Relaxed crystal structures

Cs2YInBr6 (Fm-3m), relaxed in r2SCAN+rVV10:
{"group": "Fm-3m", "cell": {"a": 11.71}, "sites": [["Cs", "8c", 0.25, 0.25, 0.25], ["In", "4a", 0, 0, 0], ["Y", "4b", 0.5, 0.5, 0.5], ["Br", "24e", 0.2635, 0, 0]]}
